Relaxed surfaces of CuNi3Pt8 (P-3m1)

Miller indices refer to the conventional cell with roughly a = 5.5 Å, c = 6.6 Å. A slab's termination, or an adsorbate's site, needn't be the most stable one. Unless it was free, the lattice is the bulk crystal's, which may come from another functional.

A (0001) slab (2 Cu, 6 Ni and 16 Pt atoms), relaxed in r2SCAN:
24
Lattice="5.4589 0 0 -2.7295 4.7276 0 0 0 24.9442" pbc="T T F"
Pt 1.373 0.792 7.138
Pt 4.086 0.792 7.138
Pt 2.729 3.143 7.138
Pt 0 3.152 7.148
Cu 0 0 9.193
Ni 2.729 0.001 9.188
Ni 1.365 2.363 9.188
Ni 4.094 2.363 9.188
Pt 2.729 1.576 11.239
Pt 0 1.583 11.256
Pt -1.358 3.936 11.256
Pt 1.358 3.936 11.256
Pt 1.371 0.792 13.688
Pt 4.088 0.792 13.688
Pt 2.729 3.144 13.688
Pt 0 3.152 13.705
Cu 0 0 15.752
Ni -1.364 2.364 15.756
Ni 1.364 2.364 15.756
Ni 0 4.727 15.756
Pt 0 1.585 17.806
Pt 2.729 1.576 17.796
Pt -1.357 3.935 17.806
Pt 1.357 3.935 17.806

A (0001) slab with F added as an adsorbate (6 Cu, 1 F, 18 Ni and 48 Pt atoms, net moment 0.2 μB), relaxed in r2SCAN with the first 36 atoms held:
73
Lattice="0 9.4551 0 -8.1884 4.7276 0 0 0 24.9442" pbc="T T F"
Pt -1.373 0.792 5.888
Pt -2.729 3.143 5.888
Pt -5.459 3.152 5.898
Pt 0 3.152 5.898
Pt -6.816 5.52 5.888
Pt -4.102 5.52 5.888
Pt -1.357 5.52 5.888
Pt -5.459 7.87 5.888
Pt -2.729 7.879 5.898
Pt 0 7.87 5.888
Pt -6.831 10.248 5.888
Pt -4.086 10.248 5.888
Cu 0 0 7.943
Ni -4.094 2.363 7.938
Ni -1.365 2.363 7.938
Ni -5.459 4.728 7.938
Cu -2.729 4.728 7.943
Ni 0 4.728 7.938
Ni -6.823 7.091 7.938
Ni -4.095 7.091 7.938
Ni -1.364 7.091 7.938
Cu -5.459 9.455 7.943
Ni -2.729 9.456 7.938
Ni -6.824 11.819 7.938
Pt -2.729 1.576 9.989
Pt 0 1.583 10.006
Pt -6.817 3.936 10.006
Pt -4.1 3.936 10.006
Pt -1.358 3.936 10.006
Pt -5.459 6.303 9.989
Pt -2.729 6.311 10.006
Pt 0 6.303 9.989
Pt -6.83 8.664 10.006
Pt -4.088 8.664 10.006
Pt -1.371 8.664 10.006
Pt -5.459 11.038 10.006
Pt -2.727 3.144 12.442
Pt -6.818 5.519 12.429
Pt -4.1 5.519 12.429
Pt -1.357 5.518 12.442
Pt -5.459 7.873 12.429
Pt -0.002 7.871 12.442
Pt -6.829 10.249 12.442
Pt -4.088 10.249 12.442
Pt -1.373 10.245 12.442
Pt -5.459 3.155 12.462
Pt -8.186 7.878 12.462
Pt -2.732 7.878 12.462
Ni -4.096 2.373 14.51
Ni -1.356 2.361 14.51
Cu -8.185 4.73 14.5
Cu -2.733 4.73 14.5
Ni -5.459 4.779 14.516
Ni -6.779 7.065 14.516
Ni -4.139 7.065 14.516
Ni -1.374 7.089 14.51
Ni -8.182 9.449 14.51
Ni -2.736 9.449 14.51
Cu -5.459 9.451 14.5
Ni -6.821 11.828 14.51
Pt -2.729 1.576 16.555
Pt -0.008 1.586 16.56
Pt -4.099 3.928 16.56
Pt -1.359 3.936 16.565
Pt -5.459 6.303 16.608
Pt -2.721 6.314 16.56
Pt 0 6.303 16.555
Pt -6.836 8.669 16.56
Pt -4.081 8.669 16.56
Pt -1.371 8.664 16.565
Pt -5.459 11.038 16.565
Pt -6.819 13.383 16.56
F -5.459 6.303 18.625

A (0001) slab with F added as an adsorbate (6 Cu, 1 F, 18 Ni and 48 Pt atoms, net moment 0.1 μB), relaxed in r2SCAN with the first 36 atoms held:
73
Lattice="0 9.4551 0 -8.1884 4.7276 0 0 0 24.9442" pbc="T T F"
Pt -1.373 0.792 5.888
Pt -2.729 3.143 5.888
Pt -5.459 3.152 5.898
Pt 0 3.152 5.898
Pt -6.816 5.52 5.888
Pt -4.102 5.52 5.888
Pt -1.357 5.52 5.888
Pt -5.459 7.87 5.888
Pt -2.729 7.879 5.898
Pt 0 7.87 5.888
Pt -6.831 10.248 5.888
Pt -4.086 10.248 5.888
Cu 0 0 7.943
Ni -4.094 2.363 7.938
Ni -1.365 2.363 7.938
Ni -5.459 4.728 7.938
Cu -2.729 4.728 7.943
Ni 0 4.728 7.938
Ni -6.823 7.091 7.938
Ni -4.095 7.091 7.938
Ni -1.364 7.091 7.938
Cu -5.459 9.455 7.943
Ni -2.729 9.456 7.938
Ni -6.824 11.819 7.938
Pt -2.729 1.576 9.989
Pt 0 1.583 10.006
Pt -6.817 3.936 10.006
Pt -4.1 3.936 10.006
Pt -1.358 3.936 10.006
Pt -5.459 6.303 9.989
Pt -2.729 6.311 10.006
Pt 0 6.303 9.989
Pt -6.83 8.664 10.006
Pt -4.088 8.664 10.006
Pt -1.371 8.664 10.006
Pt -5.459 11.038 10.006
Pt -1.37 0.793 12.441
Pt -2.729 3.143 12.434
Pt -6.814 5.517 12.446
Pt -4.1 5.517 12.441
Pt -1.359 5.517 12.441
Pt -5.458 7.871 12.439
Pt -0.001 7.871 12.439
Pt -6.833 10.245 12.446
Pt -4.089 10.248 12.441
Pt -8.184 7.878 12.453
Pt -2.729 7.881 12.46
Pt -5.463 12.605 12.453
Ni -4.111 2.39 14.508
Ni -1.348 2.39 14.508
Cu -8.186 4.729 14.502
Ni -5.428 4.696 14.534
Cu -2.729 4.716 14.506
Ni -0.031 4.696 14.534
Ni -6.82 7.089 14.509
Ni -4.093 7.091 14.507
Ni -1.366 7.091 14.507
Cu -5.461 9.456 14.502
Ni -2.729 9.465 14.512
Ni -6.827 11.816 14.509
Pt -2.729 11.023 16.529
Pt -6.819 3.937 16.567
Pt -4.104 3.945 16.586
Pt -1.355 3.945 16.586
Pt -8.183 6.311 16.564
Pt -5.463 6.311 16.555
Pt -2.729 6.33 16.55
Pt -6.828 8.665 16.567
Pt -4.09 8.666 16.565
Pt -1.369 8.666 16.565
Pt -8.185 11.038 16.555
Pt -5.464 11.038 16.564
F -2.729 3.782 18.408

A (0001) slab with F added as an adsorbate (6 Cu, 1 F, 18 Ni and 48 Pt atoms), relaxed in r2SCAN with the first 36 atoms held:
73
Lattice="0 9.4551 0 -8.1884 4.7276 0 0 0 24.9442" pbc="T T F"
Pt -1.373 0.792 5.888
Pt -2.729 3.143 5.888
Pt -5.459 3.152 5.898
Pt 0 3.152 5.898
Pt -6.816 5.52 5.888
Pt -4.102 5.52 5.888
Pt -1.357 5.52 5.888
Pt -5.459 7.87 5.888
Pt -2.729 7.879 5.898
Pt 0 7.87 5.888
Pt -6.831 10.248 5.888
Pt -4.086 10.248 5.888
Cu 0 0 7.943
Ni -4.094 2.363 7.938
Ni -1.365 2.363 7.938
Ni -5.459 4.728 7.938
Cu -2.729 4.728 7.943
Ni 0 4.728 7.938
Ni -6.823 7.091 7.938
Ni -4.095 7.091 7.938
Ni -1.364 7.091 7.938
Cu -5.459 9.455 7.943
Ni -2.729 9.456 7.938
Ni -6.824 11.819 7.938
Pt -2.729 1.576 9.989
Pt 0 1.583 10.006
Pt -6.817 3.936 10.006
Pt -4.1 3.936 10.006
Pt -1.358 3.936 10.006
Pt -5.459 6.303 9.989
Pt -2.729 6.311 10.006
Pt 0 6.303 9.989
Pt -6.83 8.664 10.006
Pt -4.088 8.664 10.006
Pt -1.371 8.664 10.006
Pt -5.459 11.038 10.006
Pt -1.37 0.791 12.441
Pt -2.727 3.144 12.443
Pt -6.818 5.519 12.441
Pt -4.102 5.517 12.443
Pt -1.359 5.522 12.443
Pt -5.461 7.871 12.443
Pt 0 7.873 12.441
Pt -6.83 10.249 12.443
Pt -4.086 10.245 12.443
Pt -5.454 3.149 12.455
Pt 0 3.157 12.455
Pt -2.734 7.877 12.455
Cu 0 0 14.503
Ni -4.085 2.359 14.51
Ni -1.333 2.366 14.519
Ni -5.473 4.699 14.519
Cu -2.729 4.728 14.503
Ni 0 4.738 14.51
Ni -6.856 7.093 14.519
Ni -4.103 7.086 14.51
Ni -1.383 7.118 14.519
Ni -2.715 9.426 14.519
Cu -5.459 9.455 14.503
Ni -6.806 11.846 14.519
Pt -2.732 1.577 16.548
Pt -5.457 6.305 16.548
Pt 0 6.301 16.548
Pt 0 1.584 16.574
Pt -6.817 3.936 16.574
Pt -4.096 3.932 16.567
Pt -1.357 3.942 16.567
Pt -2.735 6.309 16.567
Pt -6.831 8.67 16.567
Pt -4.093 8.659 16.567
Pt -1.372 8.663 16.574
Pt -5.453 11.036 16.567
F 0 0 18.4
